Relaxed structures from a DFT study of interstitial O near the interface of amorphous Al2O3 on amorphous InGaZn4O7

They can include metastable forms and reference structures, such as a clean host or a free molecule. Learned potentials proposed many of the starting structures, and made any amorphous part.

A periodic cell (Al52Ga11In11O156Zn44, charge -2), relaxed in r2SCAN:
274
Lattice="11 0 0 0 11 0 0 0 25.5228" pbc="T T T"
Zn 3.489 4.317 0.091
Zn 0.601 1.386 0.245
O 5.465 3.905 0.203
Zn 2.291 6.957 0.348
O 8.558 7.888 0.291
Zn 10.521 7.858 0.312
Al 10.871 4.42 0.379
In 7.517 5.91 0.401
Zn 5.086 8.683 0.398
Ga 6.565 0.499 0.594
O 6.873 9.718 0.659
O 3.199 8.862 0.766
Zn 8.671 2.51 1.068
O 6.042 7.205 1.441
O 2.984 5.604 1.462
O 3.9 1.94 1.655
O 10.439 1.626 1.815
O 7.77 4.213 1.901
O 6.851 1.474 2.126
O 0.895 7.643 2.058
In 5.749 3.294 2.236
O 10.853 4.521 2.2
In 7.739 8.481 2.179
Zn 4.474 6.542 2.347
Zn 1.348 5.762 2.594
Zn 2.362 8.929 2.585
O 8.834 6.806 2.84
Zn 10.677 10.991 2.769
Ga 3.049 1.006 3.009
O 9.523 9.486 2.983
O 1.67 10.719 3.031
Zn 0.333 2.803 3.174
O 4.875 4.925 3.33
Zn 10.486 7.769 3.475
In 8.974 4.873 3.567
O 3.803 7.942 3.606
O 6.943 9.645 3.696
O 4.4 0.046 3.808
Zn 6.33 0.691 3.84
O 2.165 2.452 3.836
O 5.497 2.57 4.374
Zn 5.253 9.003 4.423
O 1.953 5.489 4.468
In 3.453 3.877 4.642
Ga 8.672 10.067 4.633
O 10.191 3.393 4.714
O 10.319 0.228 4.817
Zn 5.764 5.793 4.822
O 0.938 8.417 4.818
Zn 2.622 7.321 5.059
Zn 1.079 10.378 5.075
O 7.577 5.018 5.215
O 9.984 6.317 5.199
O 7.686 0.497 5.367
O 6.393 7.405 5.585
Zn 4.292 0.558 5.686
In 0.385 4.829 5.777
Zn 9.454 1.644 5.897
Ga 8.18 6.878 5.891
O 8.94 8.698 5.852
O 4.656 4.704 6.091
O 2.439 0.233 6.185
In 6.474 3.281 6.157
O 5.059 9.786 6.2
In 10.799 7.96 6.572
O 1.837 3.58 6.673
O 3.28 7.731 6.827
Zn 6.648 10.826 6.891
O 5.401 1.491 7.028
Zn 1.525 1.654 7.011
O 8.22 2.516 7.145
Zn 5.37 8.164 7.222
Zn 2.833 9.606 7.401
O 0.616 6.175 7.477
O 10.72 1.491 7.611
O 0.819 9.423 7.573
O 8.711 6.883 7.753
Zn 4.688 5.149 7.969
O 6.262 4.07 8.199
Zn 2.365 6.82 8.239
O 6.766 9.656 8.424
Zn 9.721 2.886 8.547
Ga 1.991 3.842 8.527
O 5.595 6.789 8.544
Zn 4.25 1.194 8.563
Zn 0.064 10.837 8.622
Zn 6.995 2.371 8.767
Zn 7.318 5.653 8.825
O 2.577 2.12 8.888
Zn 10.257 5.743 8.937
O 3.867 10.308 8.923
O 3.136 5.124 9.135
In 8.352 8.52 9.115
O 8.803 4.491 9.349
O 0.41 4.001 9.426
O 9.517 10.149 9.685
O 5.698 1.414 9.924
O 2.423 7.704 9.898
O 8.558 2.056 10.06
Zn 5.707 10.243 10.069
O 1.18 10.975 10.25
O 10.45 7.142 10.27
O 7.539 7.111 10.425
Zn 5.533 7.294 10.404
In 2.858 9.615 10.684
Ga 8.564 0.387 10.812
In 2.151 1.704 10.973
Ga 8.421 3.688 11.096
Ga 1.095 7.264 11.06
Zn 3.479 5.115 11.216
O 4.783 8.86 11.261
Ga 5.413 2.479 11.389
O 6.602 3.913 11.351
Zn 0.408 4.399 11.377
Zn 10.788 9.99 11.386
O 7.17 10.399 11.361
O 3.71 3.189 11.499
Zn 8.986 6.962 11.734
O 3.486 0.318 11.823
O 9.604 4.935 11.841
O 4.949 6.147 11.948
O 1.706 5.762 12.041
O 1.195 8.824 12.032
O 9.797 0.445 12.158
O 0.738 2.665 12.171
O 9.393 8.674 12.636
Zn 6.469 5.304 12.785
O 8.445 2.634 12.875
Zn 4.742 7.849 12.989
Zn 7.728 9.588 13.018
O 5.635 1.628 13.13
Ga 10.182 1.99 13.136
Al 4.13 0.524 13.422
O 8.003 6.242 13.606
Zn 0.008 8.605 13.673
Zn 9.654 5.266 13.789
O 3 7.527 13.856
Al 1.979 6.064 13.997
Ga 7.118 2.414 14.123
Zn 1.578 2.658 14.146
Zn 4.318 3.255 14.09
O 6.353 8.327 14.108
O 2.732 4.423 14.197
O 0.179 6.681 14.157
O 3.203 1.649 14.306
O 6.197 4.071 14.343
O 4.238 9.973 14.342
O 0.188 1.21 14.412
O 10.514 3.704 14.378
O 7.22 10.645 14.608
O 1.24 9.61 14.835
Al 2.861 8.902 14.938
Al 7.584 7.312 14.983
Al 5.805 9.758 15.273
Al 0.347 10.968 15.568
O 7.808 1.88 15.77
O 9.092 7.786 15.843
O 1.744 5.991 15.902
Al 8.132 0.166 16.001
O 4.329 5.701 15.987
Al 0.109 6.735 15.992
O 9.706 10.377 16.007
Al 10.76 3.763 16.101
Al 2.923 4.475 16.112
Al 5.893 4.779 16.073
O 1.497 3.243 16.221
O 4.603 3.247 16.164
O 6.801 6.377 16.223
O 5.34 0.143 16.562
O 10.094 5.397 16.55
O 3.191 8.39 16.583
O 6.442 8.902 16.703
O 7.407 4.16 17.001
O 0.902 0.535 17.05
Al 4.84 1.774 17.114
O 0.321 8.177 17.057
Al 9.703 8.924 17.058
O 9.859 2.846 17.235
Al 3.56 6.494 17.431
Al 1.627 1.992 17.508
Al 7.968 2.523 17.537
Al 8.586 5.353 17.57
O 7.747 0.013 17.745
Al 6.479 7.45 17.814
Al 1.903 8.617 17.812
O 3.28 1.492 17.912
O 3.034 4.756 17.888
Al 6.09 10.248 18.011
O 6.175 2.317 18.196
O 5.081 6.507 18.417
O 7.889 6.637 18.556
O 2.423 7.18 18.618
O 9.423 9.347 18.765
O 2.157 9.997 18.825
O 1.115 2.955 18.881
O 8.785 1.906 19.101
Al 10.229 3.046 19.106
O 9.249 4.584 19.085
O 5.941 8.796 19.058
Al 3.286 0.303 19.239
O 5.053 0.113 19.339
Al 8.943 0.125 19.288
Al 2.523 4.204 19.458
Al 5.76 3.093 19.714
O 3.959 3.135 20.017
O 6.5 4.687 20.029
O 1.133 5.266 20.089
Al 5.227 5.914 20.084
O 0.614 8.333 20.148
O 10.662 0.307 20.227
Al 8.256 5.508 20.249
Al 1.97 6.962 20.324
Al 9.851 8.406 20.258
Al 1.096 10.103 20.404
O 3.575 5.605 20.586
Al 4.992 8.626 20.555
O 7.702 10.819 20.553
O 2.365 0.431 20.738
O 9.051 7.008 20.827
Al 6.054 0.355 20.923
O 10.594 2.996 20.921
O 3.236 8.372 20.925
O 5.88 2.091 21.136
O 5.836 7.16 21.178
Al 0.64 4.287 21.449
Al 10.713 1.423 21.692
O 9.609 9.422 21.659
O 5.269 9.935 21.66
Al 4.168 2.686 21.809
O 2.315 3.695 21.994
O 8.626 5.007 21.965
O 1.822 6.628 22.125
Al 8.371 10.523 22.228
O 0.99 10.029 22.326
Al 2.333 0.322 22.534
O 9.173 1.196 22.542
Al 3.343 5.402 22.472
O 3.97 1.101 22.631
O 4.746 4.16 22.682
Al 8.935 6.722 22.682
Al 2.883 8.131 22.707
O 6.769 0.328 22.93
O 1.048 1.622 22.97
O 0.06 4.592 23.102
O 4.154 6.954 23.071
Al 5.903 7.286 23.077
O 7.623 7.824 23.093
O 10.496 7.471 23.237
Al 10.55 9.286 23.283
Al 5.031 10.569 23.373
O 3.229 9.863 23.487
Al 7.801 1.627 23.593
O 7.4 3.323 23.581
Al 9.047 4.256 23.555
Al 0.86 6.308 23.675
Al 1.752 3.314 23.762
O 8.889 9.948 23.893
Al 5.917 4.218 24.006
O 2.413 5.129 24.065
O 5.752 8.914 24.092
O 6.19 5.924 24.23
O 1.929 7.856 24.238
O 8.843 5.79 24.326
O 3.298 2.721 24.492
Al 7.658 8.906 24.578
O 0.268 9.542 25.017
Al 2.087 9.586 24.99
O 5.022 0.411 25.073
O 9.552 3.525 25.156
O 7.96 1.274 25.276
O 0.353 6.064 25.444
O 2.184 0.339 25.499
Al 3.619 1.385 25.515
O 1.079 3.234 25.46

A periodic cell (Al52Ga11In11O156Zn44, charge -1, net moment 1 μB), relaxed in r2SCAN:
274
Lattice="11 0 0 0 11 0 0 0 25.5228" pbc="T T T"
Al 3.635 1.348 0.011
Zn 3.547 4.362 0.107
Zn 0.618 1.439 0.232
O 5.564 4.01 0.224
O 8.535 7.766 0.235
Al 10.71 4.5 0.274
Zn 2.277 6.966 0.372
Zn 10.505 7.828 0.397
Zn 5.072 8.662 0.378
Ga 6.56 0.448 0.602
In 7.368 5.812 0.645
O 6.922 9.678 0.631
O 3.187 8.857 0.785
Zn 8.674 2.432 1.123
O 2.975 5.595 1.471
O 5.963 7.209 1.473
O 3.926 1.893 1.67
O 10.43 1.58 1.793
O 7.765 4.031 1.998
O 6.829 1.38 2.149
O 10.765 4.49 2.125
O 0.846 7.602 2.095
In 7.735 8.454 2.159
In 5.727 3.203 2.28
Zn 4.416 6.524 2.419
Zn 1.294 5.687 2.547
Zn 2.32 8.894 2.616
O 8.711 6.692 2.744
Zn 10.672 10.936 2.756
Ga 3.039 0.974 3.029
O 9.52 9.411 2.971
O 1.653 10.697 3.02
Zn 0.318 2.798 3.127
O 4.879 4.881 3.33
Zn 10.435 7.683 3.51
In 8.959 4.811 3.599
O 3.769 7.932 3.632
O 6.935 9.6 3.685
O 4.38 0.004 3.821
O 2.149 2.445 3.795
Zn 6.308 0.631 3.867
O 5.466 2.523 4.397
O 1.932 5.462 4.432
Zn 5.247 8.964 4.44
Ga 8.655 10.033 4.62
O 10.207 3.365 4.704
In 3.428 3.853 4.655
O 10.292 0.192 4.791
Zn 5.755 5.753 4.833
O 0.918 8.397 4.831
O 9.968 6.303 5.117
Zn 2.584 7.293 5.073
Zn 1.053 10.353 5.097
O 7.571 4.993 5.249
O 7.673 0.456 5.371
O 6.37 7.379 5.58
Zn 4.287 0.534 5.699
In 0.381 4.815 5.759
O 8.926 8.659 5.827
Zn 9.445 1.602 5.901
Ga 8.155 6.854 5.895
O 4.642 4.676 6.096
O 2.428 0.222 6.174
In 6.457 3.247 6.173
O 5.057 9.763 6.209
In 10.776 7.952 6.585
O 1.84 3.569 6.66
O 3.267 7.713 6.828
Zn 6.644 10.8 6.908
O 5.399 1.464 7.037
Zn 1.525 1.641 7.014
O 8.216 2.487 7.142
Zn 5.355 8.143 7.231
O 0.6 6.16 7.447
Zn 2.822 9.591 7.4
O 10.717 1.477 7.6
O 0.803 9.43 7.554
O 8.727 6.872 7.741
Zn 4.687 5.129 7.975
O 6.258 4.046 8.206
Zn 2.353 6.803 8.237
O 6.767 9.631 8.435
Zn 9.72 2.872 8.54
Ga 1.991 3.83 8.518
O 5.6 6.766 8.543
Zn 4.247 1.178 8.572
Zn 0.063 10.832 8.631
Zn 7.003 2.351 8.776
Zn 7.316 5.633 8.831
O 2.575 2.11 8.886
Zn 10.258 5.728 8.935
O 3.861 10.293 8.918
O 3.129 5.116 9.132
In 8.359 8.504 9.126
O 8.805 4.477 9.344
O 0.411 3.997 9.415
O 9.523 10.137 9.692
O 5.7 1.4 9.927
O 2.413 7.7 9.887
O 8.569 2.045 10.064
Zn 5.712 10.232 10.075
O 10.452 7.137 10.257
O 1.178 10.969 10.256
O 7.542 7.09 10.423
Zn 5.535 7.284 10.399
In 2.858 9.607 10.683
Ga 8.571 0.377 10.816
In 2.154 1.698 10.975
Ga 8.432 3.683 11.096
Ga 1.095 7.257 11.057
Zn 3.48 5.114 11.213
O 6.612 3.907 11.348
O 4.783 8.849 11.254
Ga 5.418 2.478 11.382
Zn 0.418 4.399 11.369
Zn 10.793 9.98 11.396
O 7.179 10.386 11.362
O 3.715 3.188 11.507
Zn 8.992 6.952 11.73
O 3.493 0.313 11.817
O 9.615 4.936 11.839
O 4.951 6.141 11.947
O 1.712 5.762 12.048
O 1.201 8.812 12.036
O 9.794 0.428 12.176
O 0.737 2.665 12.164
O 9.407 8.655 12.645
Zn 6.48 5.304 12.774
O 8.462 2.64 12.875
Zn 4.752 7.847 12.983
Zn 7.747 9.584 13.018
O 5.641 1.631 13.125
Ga 10.191 1.984 13.128
Al 4.133 0.529 13.416
O 8.014 6.235 13.605
Zn 0.023 8.588 13.681
Zn 9.672 5.273 13.788
O 3.019 7.529 13.867
Al 2.006 6.067 14.012
Ga 7.124 2.418 14.11
Zn 1.582 2.679 14.142
Zn 4.322 3.258 14.061
O 6.361 8.33 14.102
O 2.733 4.422 14.215
O 0.214 6.672 14.203
O 3.204 1.655 14.296
O 6.2 4.071 14.335
O 4.245 9.981 14.337
O 0.205 1.236 14.416
O 10.53 3.721 14.395
O 7.223 10.652 14.6
O 1.253 9.618 14.83
Al 2.873 8.913 14.938
Al 7.591 7.313 14.971
Al 5.81 9.764 15.26
Al 0.372 10.985 15.555
O 7.82 1.893 15.759
O 9.082 7.799 15.844
Al 8.143 0.182 15.979
O 4.345 5.691 15.994
O 1.808 6.005 15.955
Al 0.17 6.721 16.033
O 9.72 10.401 15.964
Al 10.77 3.763 16.115
Al 2.959 4.443 16.129
Al 5.906 4.78 16.056
O 1.504 3.243 16.249
O 4.599 3.244 16.152
O 6.805 6.384 16.214
O 5.342 0.153 16.561
O 10.125 5.407 16.594
O 3.202 8.411 16.587
O 6.434 8.912 16.696
O 7.418 4.16 16.988
Al 9.734 8.951 16.995
O 0.912 0.524 17.058
Al 4.844 1.78 17.103
O 0.343 8.193 17.064
O 9.863 2.856 17.256
Al 3.529 6.492 17.405
Al 1.629 1.986 17.527
Al 7.974 2.523 17.529
Al 8.589 5.347 17.57
O 7.758 0.039 17.73
Al 6.455 7.451 17.787
Al 1.932 8.652 17.826
O 3.294 1.514 17.934
O 3.058 4.736 17.91
Al 6.103 10.256 17.995
O 6.179 2.329 18.19
O 5.052 6.538 18.416
O 7.819 6.592 18.562
O 2.42 7.19 18.617
O 9.473 9.414 18.697
O 2.214 10.03 18.846
O 1.111 2.932 18.919
O 8.788 1.915 19.118
Al 10.224 3.058 19.129
O 9.22 4.575 19.117
O 5.984 8.809 19.056
O 5.097 0.126 19.35
Al 8.951 0.148 19.264
Al 3.335 0.335 19.265
Al 2.529 4.186 19.472
Al 5.767 3.087 19.712
O 3.968 3.116 20.058
O 6.495 4.683 20.05
O 1.153 5.268 20.098
Al 5.228 5.922 20.064
Al 9.966 8.497 20.128
Al 8.213 5.572 20.199
O 0.704 8.398 20.161
O 10.669 0.271 20.268
Al 2.026 6.958 20.329
Al 1.162 10.145 20.425
O 9.255 7.006 20.545
O 3.594 5.596 20.601
Al 5.045 8.631 20.55
O 7.758 10.794 20.56
O 2.415 0.44 20.784
Al 6.113 0.348 20.924
O 3.304 8.349 20.944
O 10.574 3.01 20.969
O 5.918 2.083 21.138
O 5.892 7.152 21.164
Al 0.642 4.311 21.467
Al 10.756 1.416 21.723
O 9.56 9.233 21.689
O 5.31 9.941 21.662
Al 4.243 2.66 21.828
O 2.298 3.725 22.028
O 8.527 5.374 22.081
O 1.855 6.642 22.129
Al 8.406 10.489 22.242
Al 9.048 7.128 22.298
O 0.939 10.11 22.372
Al 3.359 5.372 22.478
Al 2.357 0.336 22.586
O 9.225 1.135 22.554
O 3.998 1.116 22.692
O 4.771 4.137 22.724
Al 2.972 8.095 22.725
O 6.814 0.33 22.935
O 1.09 1.659 22.998
O 7.671 7.864 23.045
O 10.949 4.725 23.058
O 4.226 6.89 23.097
Al 5.977 7.244 23.064
O 10.479 7.46 23.292
Al 10.591 9.298 23.367
Al 5.068 10.553 23.375
O 7.478 3.362 23.465
Al 9.057 4.385 23.464
O 3.254 9.85 23.472
Al 7.867 1.65 23.586
Al 0.891 6.334 23.675
Al 1.815 3.305 23.801
O 8.93 9.934 23.919
Al 6.004 4.238 23.99
O 2.418 5.122 24.063
O 5.78 8.871 24.085
O 6.426 5.914 24.198
O 1.973 7.862 24.221
O 3.328 2.742 24.587
Al 7.688 8.867 24.583
O 9.629 3.241 24.951
Al 2.102 9.573 24.998
O 5.018 0.348 25.09
O 9.061 5.241 25.072
O 0.289 9.495 25.077
O 7.886 1.317 25.277
O 2.175 0.347 25.45
O 1.003 3.3 25.42
O 0.429 6.106 25.44

A periodic cell (Al52Ga11In11O156Zn44), relaxed in r2SCAN:
274
Lattice="11 0 0 0 11 0 0 0 25.5228" pbc="T T T"
Al 3.664 1.343 0.033
Zn 3.597 4.41 0.054
O 5.623 4.048 0.198
O 8.481 7.694 0.205
Zn 0.596 1.242 0.324
Zn 2.211 6.993 0.416
Zn 10.455 7.82 0.407
Zn 5.075 8.7 0.397
Ga 6.653 0.486 0.545
Al 10.991 4.437 0.468
O 6.982 9.71 0.602
In 7.223 5.793 0.662
O 3.192 8.845 0.791
Zn 8.626 2.448 1.28
O 2.974 5.595 1.442
O 5.94 7.245 1.508
O 3.955 1.909 1.685
O 10.404 1.61 1.842
O 6.884 1.422 2.113
O 7.736 4.106 2.074
O 0.879 7.606 2.07
In 7.762 8.456 2.143
O 10.951 4.482 2.242
In 5.705 3.215 2.315
Zn 4.383 6.545 2.444
Zn 2.326 8.942 2.636
Zn 1.39 5.762 2.682
O 8.804 6.736 2.771
Zn 10.72 10.954 2.836
O 9.528 9.449 2.947
O 1.673 10.741 2.947
Ga 3.059 0.981 3.048
Zn 0.345 2.759 3.232
O 4.854 4.899 3.346
Zn 10.456 7.728 3.521
O 3.754 7.955 3.646
In 8.976 4.857 3.66
O 6.938 9.604 3.656
O 4.416 0.011 3.807
Zn 6.334 0.638 3.837
O 2.186 2.446 3.836
O 5.497 2.528 4.4
Zn 5.256 8.979 4.445
O 1.974 5.483 4.521
Ga 8.648 10.035 4.604
O 10.197 3.364 4.743
In 3.436 3.852 4.721
O 10.298 0.192 4.821
Zn 5.746 5.769 4.849
O 0.9 8.384 4.83
Zn 2.592 7.337 5.114
O 9.979 6.27 5.167
O 7.564 5.023 5.275
Zn 0.965 10.308 5.346
O 7.676 0.459 5.355
O 6.362 7.402 5.58
Zn 4.317 0.563 5.682
In 0.391 4.807 5.808
O 8.938 8.645 5.777
Zn 9.451 1.605 5.92
Ga 8.142 6.871 5.917
O 4.676 4.674 6.124
O 2.468 0.254 6.175
In 6.479 3.257 6.192
O 5.053 9.781 6.212
In 10.75 7.91 6.615
O 1.879 3.581 6.678
O 3.288 7.741 6.854
Zn 6.653 10.817 6.906
O 5.415 1.48 7.037
Zn 1.566 1.655 7.047
O 8.226 2.48 7.155
Zn 5.396 8.172 7.254
O 0.786 9.517 7.401
Zn 2.897 9.623 7.387
O 0.625 6.163 7.484
O 10.746 1.496 7.598
O 8.763 6.92 7.748
Zn 4.717 5.131 8.005
O 6.285 4.051 8.226
Zn 2.389 6.802 8.247
O 6.771 9.619 8.414
Ga 2.017 3.844 8.543
O 5.627 6.774 8.547
Zn 4.273 1.195 8.579
Zn 9.745 2.876 8.551
Zn 0.082 10.839 8.625
Zn 7.027 2.357 8.793
O 2.602 2.123 8.902
Zn 7.337 5.639 8.858
O 3.881 10.312 8.93
Zn 10.281 5.731 8.972
O 3.155 5.13 9.152
In 8.359 8.523 9.172
O 8.828 4.48 9.343
O 0.433 3.999 9.43
O 9.552 10.147 9.68
O 5.725 1.396 9.934
O 2.386 7.736 9.871
O 8.595 2.049 10.068
Zn 5.718 10.233 10.069
O 1.191 10.967 10.245
O 10.456 7.157 10.268
O 7.552 7.078 10.434
Zn 5.546 7.283 10.406
In 2.871 9.614 10.69
Ga 8.594 0.378 10.812
In 2.162 1.698 10.981
Ga 8.449 3.683 11.104
Ga 1.101 7.269 11.068
Zn 3.489 5.111 11.232
O 6.625 3.91 11.336
O 4.791 8.849 11.253
O 7.223 10.332 11.315
Ga 5.435 2.478 11.383
Zn 0.436 4.399 11.388
Zn 10.812 9.987 11.406
O 3.732 3.188 11.53
Zn 9.002 6.949 11.746
O 3.502 0.317 11.813
O 9.631 4.938 11.84
O 4.959 6.142 11.948
O 1.723 5.771 12.049
O 1.216 8.82 12.051
O 9.802 0.427 12.182
O 0.746 2.66 12.167
O 9.42 8.652 12.65
Zn 6.49 5.303 12.765
O 8.464 2.636 12.868
Zn 4.751 7.845 12.982
Zn 7.757 9.579 13.011
O 5.655 1.614 13.113
Ga 10.195 1.987 13.135
Al 4.142 0.527 13.412
O 8.019 6.229 13.6
Zn 0.029 8.582 13.691
Zn 9.68 5.274 13.793
O 3.023 7.524 13.87
Zn 4.316 3.264 14.026
Al 2.015 6.065 14.018
Ga 7.123 2.415 14.101
Zn 1.589 2.666 14.143
O 6.362 8.322 14.091
O 2.723 4.415 14.216
O 0.228 6.661 14.215
O 3.215 1.653 14.293
O 6.191 4.064 14.316
O 4.243 9.973 14.325
O 0.215 1.233 14.416
O 10.52 3.707 14.386
O 7.22 10.642 14.586
O 1.254 9.614 14.837
Al 2.874 8.911 14.935
Al 7.585 7.307 14.961
Al 5.806 9.755 15.241
Al 0.374 10.982 15.554
O 7.814 1.885 15.748
O 9.066 7.796 15.837
O 9.717 10.399 15.943
Al 8.14 0.175 15.963
Al 5.896 4.767 16.038
O 4.343 5.679 15.985
O 1.826 6.003 15.976
Al 0.185 6.703 16.043
O 4.592 3.236 16.134
Al 10.758 3.749 16.105
Al 2.967 4.417 16.127
O 1.494 3.236 16.249
O 6.811 6.367 16.208
O 5.331 0.147 16.543
O 10.114 5.397 16.575
O 3.198 8.4 16.583
O 6.408 8.901 16.682
O 7.401 4.145 16.965
Al 9.733 8.949 16.967
O 0.899 0.514 17.066
Al 4.833 1.773 17.081
O 0.337 8.182 17.061
O 9.853 2.843 17.245
Al 3.499 6.48 17.38
Al 1.614 1.978 17.525
Al 7.961 2.516 17.516
Al 8.553 5.358 17.521
O 7.744 0.027 17.715
Al 6.417 7.449 17.77
Al 1.929 8.64 17.82
O 3.286 1.516 17.924
O 3.064 4.71 17.912
Al 6.088 10.245 17.969
O 6.166 2.317 18.177
O 5.018 6.542 18.405
O 7.785 6.596 18.541
O 2.408 7.174 18.611
O 9.475 9.425 18.664
O 2.228 10.02 18.832
O 1.093 2.916 18.924
O 5.96 8.809 19.047
O 8.778 1.901 19.108
Al 10.197 3.064 19.107
O 9.18 4.573 19.081
Al 8.941 0.137 19.239
Al 3.334 0.334 19.246
O 5.094 0.122 19.331
Al 2.512 4.165 19.467
Al 5.751 3.078 19.695
O 6.453 4.68 20.019
Al 5.184 5.913 20.047
O 3.951 3.086 20.076
O 1.131 5.255 20.076
Al 8.178 5.622 20.122
O 0.72 8.392 20.137
Al 9.994 8.504 20.067
O 10.68 0.233 20.267
Al 2.008 6.936 20.32
Al 1.189 10.12 20.413
O 9.314 6.999 20.462
Al 5.009 8.63 20.535
O 3.56 5.572 20.609
O 7.763 10.774 20.555
O 2.439 0.406 20.784
Al 6.112 0.321 20.879
O 10.533 3.005 20.958
O 3.275 8.333 20.958
O 5.925 2.057 21.126
O 5.839 7.149 21.149
Al 0.603 4.313 21.442
Al 10.76 1.4 21.683
O 9.543 9.171 21.666
O 5.302 9.94 21.655
Al 4.272 2.615 21.821
O 2.235 3.725 22.036
O 8.368 5.513 21.982
O 1.806 6.615 22.134
Al 9.02 7.267 22.195
Al 8.405 10.449 22.234
O 0.956 10.043 22.37
O 9.246 1.097 22.538
Al 3.302 5.337 22.483
Al 2.365 0.289 22.578
O 3.993 1.101 22.72
O 4.747 4.097 22.739
Al 2.931 8.065 22.733
O 1.102 1.605 22.946
O 6.831 0.302 22.96
O 10.8 4.756 22.979
Al 5.937 7.254 23.032
O 7.618 7.935 22.98
O 4.182 6.852 23.111
Al 8.983 4.5 23.233
O 10.421 7.454 23.305
O 7.544 3.354 23.371
Al 10.609 9.282 23.386
Al 5.072 10.541 23.378
Al 7.889 1.631 23.54
O 3.256 9.817 23.483
Al 0.818 6.309 23.671
Al 1.814 3.196 23.784
Al 6.045 4.243 23.934
O 8.949 9.911 23.915
O 2.318 5.063 24.076
O 6.423 5.929 24.145
O 5.754 8.861 24.101
O 1.921 7.833 24.237
O 3.317 2.747 24.637
Al 7.677 8.852 24.563
O 8.797 5.102 24.939
Al 2.116 9.553 25.007
O 5.066 0.372 25.093
O 0.29 9.509 25.106
O 7.988 1.428 25.257
O 0.847 3.087 25.307
O 9.456 3.815 25.275
O 2.218 0.323 25.446
O 0.322 6.06 25.433
